Relaxed crystal structures

WSi2 (P6222), relaxed in PBEsol:
{"group": "P6_222", "cell": {"a": 4.576, "c": 6.604}, "sites": [["W", "3c", 0.5, 0, 0], ["Si", "6i", 0.1638, 0.3276, 0]]}

HfSi2 (P6222), relaxed in r2SCAN:
{"group": "P6_222", "cell": {"a": 4.936, "c": 6.831}, "sites": [["Hf", "3c", 0.5, 0, 0], ["Si", "6i", 0.1584, 0.3168, 0]]}
